Relaxed structures from a DFT study of these cases:
- an O vacancy with 2 N in place of 2 O beside it near the interface of amorphous HfO2 on amorphous In3GaZn2O8
- an O vacancy near the interface of amorphous HfO2 on amorphous In3GaZn2O8

They can include metastable forms and reference structures, such as a clean host or a free molecule. Learned potentials proposed many of the starting structures, and made any amorphous part.

A periodic cell (Ga10Hf40In30N2O157Zn20, charge +2), relaxed in HSE06:
259
Lattice="11 0 0 0 11 0 0 0 26.6804" pbc="T T T"
O 4.326 5.764 0.329
In 1.709 9.242 0.276
O 5.027 0.035 0.55
O 3.468 8.281 0.734
Ga 0.832 4.068 0.763
O 10.521 5.398 0.929
In 9.648 1.817 0.962
Zn 5.041 1.905 1.086
O 0.401 7.791 1.136
O 7.014 5.317 1.439
Zn 6.912 7.414 1.426
O 7.443 9.646 1.465
O 8.867 7.356 1.601
In 9.624 9.406 1.81
In 1.9 0.945 1.944
O 0.587 2.59 1.925
O 0.715 10.211 1.935
O 1.932 5.037 2.016
In 4.834 9.519 1.965
In 3.66 6.514 2.105
Zn 7.21 0.429 2.191
In 8.892 5.276 2.338
O 3.543 2.18 2.416
Ga 0.738 6.459 2.404
O 9.234 0.418 2.499
O 6.409 2.284 2.521
Zn 5.925 4.136 2.453
O 9.161 3.223 2.796
O 5.377 7.632 2.774
O 3.121 10.425 2.969
Zn 3.011 3.815 3.322
O 2.13 7.343 3.284
O 4.593 5.041 3.469
O 5.798 10.715 3.528
O 10.522 5.937 3.674
In 1.563 9.238 3.734
Zn 4.266 0.894 3.79
Zn 7.759 2.383 3.945
O 10.281 9.126 3.919
In 10.987 3.433 3.991
O 7.925 5.662 4.23
O 0.657 1.367 4.336
In 9.979 0.158 4.542
In 5.776 6.595 4.634
In 9.257 7.401 4.662
O 1.863 3.921 4.876
O 7.29 8.091 4.944
O 8.045 0.68 4.983
In 6.647 9.955 5.286
O 3.543 1.446 5.443
O 7.101 3.082 5.664
O 9.843 3.743 5.687
Ga 8.117 4.657 5.813
O 3.87 6.884 5.802
O 1.865 9.156 5.797
In 1.577 1.422 6.235
In 2.63 5.255 6.265
O 6.295 5.45 6.269
O 4.741 9.722 6.343
O 9.96 7.98 6.533
O 10.736 0.135 6.581
Ga 3.388 8.46 6.593
Ga 4.268 0.457 6.816
Zn 5.497 3.59 6.775
In 7.617 1.461 6.98
Zn 0.325 9.283 6.959
O 7.375 10.411 7.188
O 8.798 5.425 7.41
O 5.534 1.608 7.459
O 3.811 4.163 7.55
O 1.071 5.553 7.566
In 10.557 4.041 7.697
O 2.713 0.358 7.752
Ga 9.161 7.151 7.903
O 0.907 2.38 8.011
Zn 6.545 6.109 8.007
O 9.089 2.345 8.086
O 2.9 8.133 8.441
In 10.405 0.693 8.588
O 6.465 4.096 8.679
O 7.576 7.676 8.703
Zn 1.297 6.926 8.863
O 0.508 9.682 8.941
In 6.945 9.789 9.053
O 10.37 7.154 9.339
In 2.646 10.08 9.406
Zn 5.328 1.358 9.464
In 4.574 4.437 9.458
O 5.322 6.514 9.485
Zn 2.143 2.226 9.59
O 4.841 10.45 9.622
O 7.22 1.261 9.712
In 8.043 3.364 9.742
O 8.976 10.164 9.668
O 9.993 4.321 9.786
Ga 10.236 8.918 10.195
O 4.115 2.579 10.271
In 3.801 7.333 10.544
O 10.348 1.241 10.553
O 2.245 0.608 10.674
Ga 9.686 5.938 10.795
O 1.706 6.935 10.874
In 6.967 7.175 10.885
O 1.551 3.268 11.139
O 7.893 5.336 11.095
O 6.577 9.216 11.053
O 3.773 5.22 11.212
In 8.414 0.627 11.268
O 9.066 7.731 11.331
O 3.312 9.138 11.447
In 10.551 3.063 11.648
Ga 5.024 10.117 11.584
Zn 0.763 0.383 11.805
O 8.437 2.762 11.79
O 0.031 9.497 11.861
In 1.836 5.055 12.03
O 10.674 5.248 12.22
O 5.595 0.821 12.299
O 5.342 7.122 12.279
In 3.979 2.211 12.391
In 1.566 8.239 12.617
Zn 7.734 4.245 12.868
Ga 4.567 5.558 12.912
O 10.82 1.478 13.114
In 9.277 8.741 13.143
O 8.261 10.644 13.055
O 2.616 1.089 13.529
O 2.879 6.465 13.471
O 5.045 9.783 13.591
N 4.515 3.83 13.732
N 5.983 4.505 13.665
O 10.883 7.463 13.769
O 1.145 3.997 13.892
Zn 5.854 8.026 13.933
O 7.739 7.86 14.147
Hf 6.395 0.197 14.253
O 8.966 4.716 14.391
Hf 10.867 5.556 14.392
Zn 3.291 10.476 14.361
Zn 9.71 0.744 14.642
O 2.146 8.871 14.579
Hf 1.138 2.077 14.651
O 5.309 1.695 15.089
O 0.424 0.047 15.394
O 8.065 0.285 15.457
O 10.346 2.531 15.53
Zn 8.104 6.584 15.493
Hf 2.929 7.28 15.451
Hf 5.795 3.699 15.599
O 4.878 7.696 15.628
O 1.46 5.93 15.839
O 5.724 10.533 16.105
O 2.377 2.362 16.216
O 9.938 5.936 16.242
O 7.47 2.704 16.261
O 3 10.711 16.312
Hf 9.149 3.872 16.409
O 6.825 5.324 16.36
Hf 1.192 9.833 16.755
Hf 4.303 1.13 16.859
O 7.58 7.821 17.08
O 4.622 3.338 17.202
Hf 5.779 8.817 17.201
Hf 7.794 0.874 17.342
O 2.373 7.997 17.277
O 10.717 8.271 17.38
O 0.067 4.096 17.573
Hf 0.538 6.371 17.648
O 9.469 10.647 17.715
Hf 1.953 3.302 17.903
O 9.201 2.057 18.235
O 8.56 4.613 18.203
O 5.921 1.223 18.27
Hf 7.01 5.955 18.321
O 5.202 7.331 18.425
Hf 8.972 8.757 18.372
O 4.478 9.87 18.503
O 7.175 9.966 18.474
O 1.218 10.708 18.527
O 3.328 1.877 18.659
O 2.11 5.184 18.679
O 0.842 2.144 19.14
Hf 10.42 0.556 19.297
O 5.881 4.774 19.302
Hf 5.201 2.96 19.431
Hf 10.01 3.672 19.435
Hf 3.577 8.163 19.438
O 10.629 5.871 19.496
O 8.272 7.14 19.5
O 1.476 7.728 19.772
O 9.969 9.453 20.021
Hf 5.847 10.661 20.017
Hf 2.451 0.699 20.121
O 6.783 2.417 20.489
Hf 1.494 5.786 20.641
O 3.584 6.536 20.647
O 4.48 1.011 20.708
O 9.774 1.959 20.719
O 8.664 4.494 20.718
O 2.67 9.739 20.756
O 5.011 9.009 20.9
O 0.582 0.194 21.034
O 0.436 4.001 21.032
O 4.281 3.658 21.144
Hf 9.258 6.331 21.149
Hf 0.667 9.069 21.216
O 7.297 10.59 21.343
O 2.264 1.934 21.736
O 0.077 6.974 21.875
Hf 7.457 3.461 21.989
Hf 0.274 2.161 22.103
O 8.019 7.607 22.107
Hf 4.373 5.478 22.217
O 6.392 5.191 22.387
O 2.232 5.624 22.533
Hf 3.869 9.137 22.625
Hf 4.134 2.143 22.663
Hf 8.188 9.52 22.671
O 1.938 8.554 22.832
O 10.2 9.393 22.816
O 4.192 0.035 23.129
O 8.841 5.354 23.077
O 6.177 2.34 23.258
O 8.873 2.614 23.284
O 4.763 7.363 23.266
O 4.021 4.043 23.628
O 0.571 0.686 23.734
O 0.407 3.257 23.828
Hf 7.254 6.573 23.806
Hf 1.339 6.851 23.831
O 7.264 8.635 24.27
O 8.596 10.909 24.265
O 3.197 1.826 24.572
Hf 9.698 4.217 24.562
Hf 7.515 1.704 24.693
Hf 10.499 10.245 24.702
O 10.923 5.909 24.916
O 3.738 9.203 24.856
O 6.126 0.19 24.961
O 5.747 5.806 25.005
O 2.801 6.301 25.049
Hf 4.119 0.12 25.278
Hf 1.157 1.903 25.269
O 0.583 8.503 25.254
O 8.025 3.506 25.497
O 8.415 6.246 25.491
Hf 3.839 4.333 25.597
Hf 4.481 7.389 25.595
Hf 7.298 9.877 26.071
O 10.842 0.566 26.21
O 10.585 3.124 26.218
O 9.298 9.145 26.222
O 2.156 3.514 26.286
Zn 6.75 4.695 26.315
O 5.271 3.185 26.376
Hf 10.031 7.115 26.367
O 2.371 0.293 26.518
O 6.031 8.306 26.566
O 7.936 0.962 26.663

A periodic cell (Ga10Hf40In30N2O157Zn20, charge +1, net moment 1 μB), relaxed in HSE06:
259
Lattice="11 0 0 0 11 0 0 0 26.6804" pbc="T T T"
O 4.333 5.767 0.312
In 1.715 9.249 0.277
O 5.054 0.016 0.524
O 3.475 8.28 0.71
Ga 0.83 4.077 0.752
O 10.507 5.395 0.9
In 9.633 1.823 0.954
Zn 5.066 1.886 1.086
O 0.395 7.788 1.12
O 7.013 5.306 1.413
Zn 6.9 7.402 1.42
O 7.435 9.657 1.455
O 8.854 7.347 1.563
In 9.617 9.39 1.793
O 0.589 2.598 1.909
O 0.707 10.209 1.915
In 1.885 0.948 1.967
O 1.931 5.053 1.986
In 4.84 9.514 1.963
In 3.659 6.509 2.098
Zn 7.219 0.407 2.276
In 8.884 5.266 2.324
O 3.552 2.167 2.4
Zn 5.939 4.126 2.448
Ga 0.73 6.46 2.398
O 9.237 0.402 2.475
O 6.424 2.273 2.516
O 9.155 3.208 2.742
O 5.37 7.621 2.752
O 3.117 10.413 2.939
Zn 3.02 3.807 3.304
O 2.121 7.355 3.252
O 4.598 5.031 3.442
O 5.786 10.697 3.531
O 10.493 5.936 3.647
In 1.544 9.241 3.714
Zn 4.259 0.877 3.788
O 10.262 9.089 3.886
Zn 7.768 2.433 3.963
In 10.99 3.393 3.974
O 7.879 5.619 4.215
O 0.658 1.299 4.269
In 9.951 0.12 4.511
In 5.756 6.569 4.653
In 9.231 7.372 4.658
O 1.852 3.933 4.814
O 8.014 0.665 4.931
O 7.272 8.08 4.862
In 6.646 9.926 5.306
O 3.482 1.406 5.42
O 9.749 3.619 5.6
O 7.026 3.081 5.668
O 3.841 6.875 5.714
Ga 8.043 4.644 5.825
O 1.848 9.192 5.768
In 1.523 1.266 6.198
In 2.647 5.197 6.282
O 6.3 5.5 6.345
O 4.727 9.741 6.254
O 10.684 0.044 6.512
O 9.86 7.942 6.539
Ga 3.394 8.458 6.508
Ga 4.257 0.457 6.789
In 7.614 1.418 6.917
Zn 5.485 3.586 6.932
Zn 0.295 9.168 6.948
O 7.423 10.356 7.204
O 5.568 1.555 7.395
O 8.8 5.313 7.394
O 0.938 5.491 7.366
In 10.507 3.94 7.609
O 3.86 4.284 7.624
O 2.728 0.372 7.772
O 0.831 2.279 7.911
Ga 9.064 7.056 7.895
O 9.056 2.277 8.063
Zn 6.337 6.028 8.168
O 3.009 8.19 8.324
In 10.306 0.547 8.549
O 7.485 7.563 8.718
O 6.363 4.063 8.821
O 0.534 9.738 8.851
Zn 1.208 6.432 8.999
In 7.044 9.669 9.098
O 10.303 7.01 9.263
Zn 5.412 1.232 9.396
Zn 2.114 2.066 9.374
In 2.657 10.024 9.368
O 4.935 10.319 9.609
O 7.281 1.163 9.727
In 8.024 3.305 9.731
O 9.082 9.995 9.722
O 10.022 4.231 9.755
In 4.433 4.372 9.783
O 5.308 6.425 9.838
O 3.992 2.349 9.858
O 2.613 5.555 10.077
Ga 10.542 8.765 10.239
In 3.559 7.395 10.252
O 10.384 1.181 10.494
O 1.293 7.79 10.636
O 2.33 0.477 10.739
Ga 9.777 5.901 10.772
In 6.978 7.088 11.041
O 1.624 2.959 11.129
O 7.99 5.266 11.104
O 6.667 9.133 11.162
In 8.507 0.535 11.259
O 9.154 7.64 11.375
In 10.613 3.009 11.526
O 3.525 8.992 11.549
Ga 5.107 10.056 11.603
Zn 0.775 0.361 11.81
O 8.464 2.716 11.778
In 3.643 1.979 11.972
N 4.197 4.076 12.023
In 2.116 4.764 12.016
O 10.961 9.6 12.017
O 10.875 5.176 12.134
O 5.452 0.838 12.269
In 1.579 8.23 12.667
Zn 8.216 4.333 12.778
O 5.869 6.641 12.787
O 10.802 1.478 13.086
In 9.323 8.803 13.105
O 8.203 10.769 13.111
Ga 4.648 5.369 13.236
O 2.769 6.463 13.291
O 2.626 0.988 13.559
O 5.192 9.82 13.649
O 10.899 7.427 13.769
O 1.261 3.895 13.902
Zn 6.021 8.082 14.04
Hf 6.332 0.423 14.25
Hf 0.055 5.547 14.332
Zn 3.359 10.339 14.324
O 9.095 4.739 14.356
O 7.912 8.135 14.35
Zn 9.677 0.708 14.588
Hf 1.125 1.996 14.617
O 2.249 8.739 14.634
N 4.543 5.282 15.13
O 5.291 2.049 15.211
Hf 3.138 7.052 15.423
O 0.381 10.922 15.364
O 8.002 0.503 15.458
O 10.345 2.494 15.527
Zn 8.401 6.773 15.511
O 4.95 7.93 15.693
O 1.553 5.849 15.831
O 5.719 10.71 16.117
O 2.289 2.175 16.242
O 10.083 5.952 16.181
Hf 5.755 3.936 16.319
O 7.077 5.498 16.259
O 3.052 10.632 16.285
O 7.507 2.864 16.434
Hf 9.249 3.923 16.389
Hf 1.269 9.758 16.679
Hf 4.222 1.151 16.808
O 7.65 7.9 17.132
Hf 5.82 8.935 17.211
O 2.468 7.822 17.3
Hf 7.797 0.983 17.361
O 4.168 3.363 17.355
O 10.776 8.267 17.394
O 0.144 4.099 17.56
Hf 0.661 6.372 17.629
O 9.47 10.709 17.703
Hf 2.032 3.266 17.882
O 5.892 1.329 18.241
O 8.711 4.749 18.176
Hf 7.167 6.083 18.243
O 9.259 2.111 18.262
O 5.983 4.497 18.445
Hf 9.054 8.834 18.369
O 5.344 7.363 18.456
O 4.499 9.863 18.526
O 7.2 10.069 18.501
O 1.24 10.676 18.489
O 3.322 1.732 18.675
O 2.152 5.16 18.723
O 0.895 2.156 19.173
Hf 10.476 0.593 19.264
Hf 5.142 2.931 19.438
Hf 10.077 3.708 19.424
Hf 3.616 8.132 19.396
O 10.701 5.89 19.504
O 8.353 7.207 19.52
O 1.526 7.728 19.791
O 10.005 9.498 20.03
Hf 5.87 10.657 20.039
Hf 2.467 0.663 20.139
O 6.781 2.602 20.463
Hf 1.537 5.78 20.632
O 3.66 6.542 20.642
O 4.541 1.058 20.726
O 9.811 1.978 20.723
O 8.671 4.537 20.664
O 2.72 9.717 20.756
O 5.069 9.025 20.924
O 0.618 0.196 21.037
O 4.301 3.761 21.091
O 0.448 4.025 21.065
Hf 9.31 6.347 21.137
Hf 0.7 9.073 21.213
O 7.321 10.652 21.36
O 2.305 1.954 21.73
O 0.108 6.994 21.891
Hf 7.518 3.526 22.008
Hf 0.305 2.171 22.097
O 8.068 7.615 22.11
O 6.403 5.24 22.325
Hf 4.377 5.531 22.27
O 2.257 5.654 22.533
Hf 3.893 9.159 22.621
Hf 4.16 2.165 22.657
Hf 8.217 9.537 22.657
O 1.961 8.58 22.84
O 10.227 9.403 22.812
O 4.197 0.06 23.117
O 8.827 5.318 23.052
O 6.21 2.377 23.229
O 8.919 2.612 23.284
O 4.795 7.393 23.272
O 4.037 4.044 23.619
O 0.597 0.691 23.732
O 0.439 3.264 23.829
Hf 7.264 6.598 23.792
Hf 1.341 6.878 23.825
O 7.278 8.658 24.247
O 8.618 10.918 24.243
O 3.222 1.845 24.567
Hf 9.723 4.212 24.557
Hf 7.539 1.707 24.669
Hf 10.514 10.254 24.698
O 3.76 9.217 24.844
O 6.136 0.208 24.931
O 10.925 5.92 24.895
O 5.748 5.8 24.971
O 2.815 6.308 25.027
O 0.594 8.511 25.249
Hf 4.13 0.133 25.274
Hf 1.173 1.902 25.272
O 8.031 3.515 25.473
O 8.418 6.26 25.457
Hf 3.845 4.331 25.595
Hf 4.489 7.397 25.592
Hf 7.296 9.898 26.068
O 10.852 0.57 26.205
O 10.589 3.119 26.204
O 9.297 9.153 26.207
O 2.157 3.524 26.278
Zn 6.747 4.69 26.292
O 5.269 3.182 26.376
Hf 10.027 7.119 26.356
O 2.382 0.302 26.51
O 6.054 8.295 26.538
O 7.951 0.968 26.622

A periodic cell (Ga10Hf40In30N2O157Zn20), relaxed in HSE06:
259
Lattice="11 0 0 0 11 0 0 0 26.6804" pbc="T T T"
O 4.335 5.781 0.327
In 1.713 9.242 0.269
O 5.042 0.026 0.528
O 3.473 8.287 0.714
Ga 0.831 4.074 0.757
O 10.505 5.39 0.913
In 9.633 1.825 0.957
Zn 5.066 1.883 1.111
O 0.403 7.781 1.117
O 7.027 5.307 1.427
Zn 6.897 7.393 1.426
O 7.423 9.672 1.472
O 8.852 7.352 1.564
In 9.605 9.393 1.791
In 1.896 0.941 1.942
O 0.6 2.588 1.914
O 0.692 10.212 1.894
O 1.935 5.061 1.973
In 4.844 9.519 1.958
In 3.654 6.524 2.107
Zn 7.214 0.41 2.321
In 8.894 5.267 2.349
O 3.557 2.153 2.436
Zn 5.938 4.13 2.447
Ga 0.728 6.458 2.404
O 9.234 0.407 2.475
O 6.446 2.284 2.513
O 9.172 3.206 2.758
O 5.37 7.627 2.756
O 3.103 10.407 2.92
Zn 3.023 3.817 3.285
O 2.112 7.364 3.257
O 4.602 5.038 3.439
O 5.752 10.703 3.548
O 10.486 5.968 3.654
In 1.514 9.252 3.691
Zn 4.198 0.845 3.849
O 10.239 9.091 3.878
Zn 7.77 2.456 3.974
In 0.007 3.344 4.003
O 7.884 5.618 4.233
O 0.651 1.264 4.299
In 9.922 0.112 4.515
In 5.742 6.577 4.663
In 9.215 7.38 4.666
O 1.853 3.976 4.776
O 7.986 0.674 4.918
O 7.258 8.091 4.855
In 6.605 9.926 5.315
O 3.443 1.305 5.506
O 9.769 3.63 5.616
O 7.033 3.094 5.683
O 3.807 6.888 5.68
O 1.817 9.288 5.737
Ga 8.061 4.648 5.85
In 1.501 1.076 6.25
In 2.62 5.214 6.267
O 6.308 5.517 6.348
O 4.714 9.687 6.313
O 9.876 7.896 6.548
Ga 3.319 8.452 6.512
O 10.614 10.997 6.518
Ga 4.231 0.384 6.906
In 7.607 1.416 6.919
Zn 5.486 3.583 6.94
Zn 0.289 9.141 6.973
O 7.428 10.35 7.184
O 5.554 1.544 7.377
O 8.819 5.276 7.432
O 0.979 5.473 7.447
In 10.551 3.928 7.638
O 3.854 4.303 7.597
O 2.705 0.238 7.892
O 0.814 2.202 7.91
Ga 9.132 7.005 7.931
O 9.055 2.279 8.056
Zn 6.275 6.058 8.158
O 2.779 8.096 8.242
In 10.271 0.545 8.561
O 7.527 7.524 8.724
O 6.327 4.082 8.824
Zn 1.45 6.682 8.932
O 0.45 9.743 8.857
In 7.022 9.62 9.055
Zn 2.113 1.9 9.345
O 10.404 6.993 9.279
Zn 5.412 1.264 9.387
In 2.584 9.775 9.526
O 5.015 10.334 9.553
O 7.276 1.238 9.719
In 7.992 3.318 9.727
In 4.344 4.405 9.717
O 9.019 10.006 9.722
O 3.957 2.352 9.815
O 9.985 4.208 9.779
O 5.255 6.464 9.797
O 2.598 5.677 10.211
Ga 10.491 8.78 10.261
O 10.358 1.152 10.525
O 2.291 0.42 10.749
O 1.304 8.047 10.724
Ga 9.792 5.887 10.754
In 6.968 7.065 10.969
O 1.599 2.937 11.11
In 3.739 7.193 11.054
In 8.464 0.525 11.241
O 7.97 5.269 11.153
O 6.686 9.101 11.158
O 9.155 7.633 11.321
In 10.591 2.978 11.528
O 3.572 9.143 11.541
Ga 5.168 10.111 11.527
Zn 0.744 0.357 11.845
O 8.449 2.696 11.797
In 3.613 1.952 11.917
N 4.164 4.054 11.964
In 2.045 4.724 12.048
O 10.78 9.665 12.114
O 5.465 0.859 12.216
O 10.801 5.161 12.177
O 5.412 6.802 12.509
Zn 8.256 4.302 12.792
In 1.329 8.296 12.791
O 8.063 10.698 13.047
O 10.838 1.516 13.146
In 9.114 8.772 13.08
Ga 4.631 5.249 13.239
O 2.653 6.574 13.154
O 2.639 1.021 13.561
O 5.207 9.863 13.678
O 10.711 7.424 13.841
O 1.247 3.945 13.925
Zn 5.849 8.034 13.981
O 7.722 7.772 14.126
Hf 6.373 0.412 14.195
Zn 3.37 10.357 14.307
O 9.001 4.702 14.427
Hf 10.95 5.536 14.387
Zn 9.785 0.787 14.691
Hf 1.209 2.047 14.664
O 2.216 8.769 14.661
N 4.462 5.323 15.038
O 5.263 2.031 15.071
O 0.494 0.017 15.427
O 8.087 0.449 15.394
Hf 3.164 6.982 15.367
O 10.427 2.565 15.579
Zn 8.276 6.704 15.564
O 4.872 8.066 15.681
O 1.472 5.926 15.808
Hf 5.676 3.936 15.919
O 2.479 2.392 16.225
O 10.001 5.922 16.249
O 5.855 10.815 16.181
O 3.125 10.723 16.281
O 7.459 2.8 16.379
O 7.016 5.389 16.417
Hf 9.183 3.88 16.476
Hf 1.367 9.746 16.663
Hf 4.329 1.203 16.838
O 7.64 7.93 17.075
Hf 5.815 8.953 17.204
Hf 7.778 0.935 17.31
O 2.498 7.821 17.294
O 4.596 3.454 17.428
O 10.798 8.289 17.366
O 0.151 4.12 17.61
Hf 0.652 6.409 17.642
O 9.47 10.697 17.671
Hf 2.024 3.323 17.916
O 9.266 2.105 18.21
O 5.936 1.297 18.319
O 8.65 4.672 18.265
Hf 9.048 8.821 18.337
Hf 7.089 6.042 18.365
O 5.318 7.4 18.426
O 4.497 9.904 18.527
O 7.221 10.043 18.517
O 1.294 10.671 18.468
O 3.369 1.857 18.657
O 2.19 5.192 18.713
O 0.915 2.136 19.127
Hf 10.496 0.573 19.221
O 5.997 4.802 19.326
Hf 10.075 3.687 19.444
Hf 3.612 8.149 19.38
Hf 5.25 2.989 19.496
O 10.698 5.887 19.515
O 8.359 7.205 19.509
O 1.509 7.731 19.764
O 10.028 9.5 19.989
Hf 5.9 10.698 20.035
Hf 2.506 0.677 20.089
O 6.843 2.452 20.534
Hf 1.539 5.793 20.64
O 4.527 1.051 20.727
O 9.847 1.946 20.692
O 3.636 6.57 20.657
O 2.725 9.72 20.74
O 8.743 4.499 20.757
O 5.079 9.041 20.911
O 0.647 0.192 20.998
O 0.509 3.995 21.035
Hf 9.31 6.349 21.147
O 4.296 3.697 21.165
Hf 0.711 9.085 21.195
O 7.331 10.641 21.38
O 2.31 1.924 21.718
O 0.111 6.987 21.891
Hf 7.497 3.509 22.021
Hf 0.329 2.148 22.078
O 8.053 7.612 22.109
Hf 4.391 5.508 22.244
O 6.409 5.223 22.392
O 2.263 5.649 22.539
Hf 3.907 9.148 22.597
Hf 4.156 2.155 22.669
Hf 8.214 9.528 22.668
O 1.967 8.573 22.823
O 10.229 9.409 22.795
O 4.209 0.043 23.122
O 8.851 5.358 23.088
O 6.196 2.37 23.268
O 8.9 2.618 23.284
O 4.796 7.381 23.273
O 4.037 4.056 23.644
O 0.603 0.682 23.721
O 0.429 3.251 23.816
Hf 7.268 6.593 23.81
Hf 1.351 6.879 23.828
O 8.622 10.916 24.246
O 7.283 8.652 24.267
O 3.212 1.83 24.566
Hf 9.725 4.214 24.556
Hf 7.541 1.702 24.678
Hf 10.516 10.255 24.69
O 3.753 9.21 24.846
O 6.14 0.197 24.942
O 10.935 5.917 24.906
O 5.758 5.811 25.004
O 2.812 6.316 25.045
O 0.593 8.514 25.24
Hf 4.13 0.122 25.271
Hf 1.171 1.905 25.263
O 8.039 3.512 25.483
O 8.417 6.255 25.487
Hf 3.849 4.344 25.611
Hf 4.492 7.402 25.595
Hf 7.3 9.9 26.081
O 10.849 0.576 26.191
O 10.596 3.123 26.209
O 9.302 9.155 26.216
O 2.16 3.518 26.279
Zn 6.76 4.688 26.306
O 5.265 3.193 26.409
Hf 10.028 7.113 26.365
O 2.377 0.297 26.506
O 7.957 0.966 26.624
O 6.047 8.309 26.557
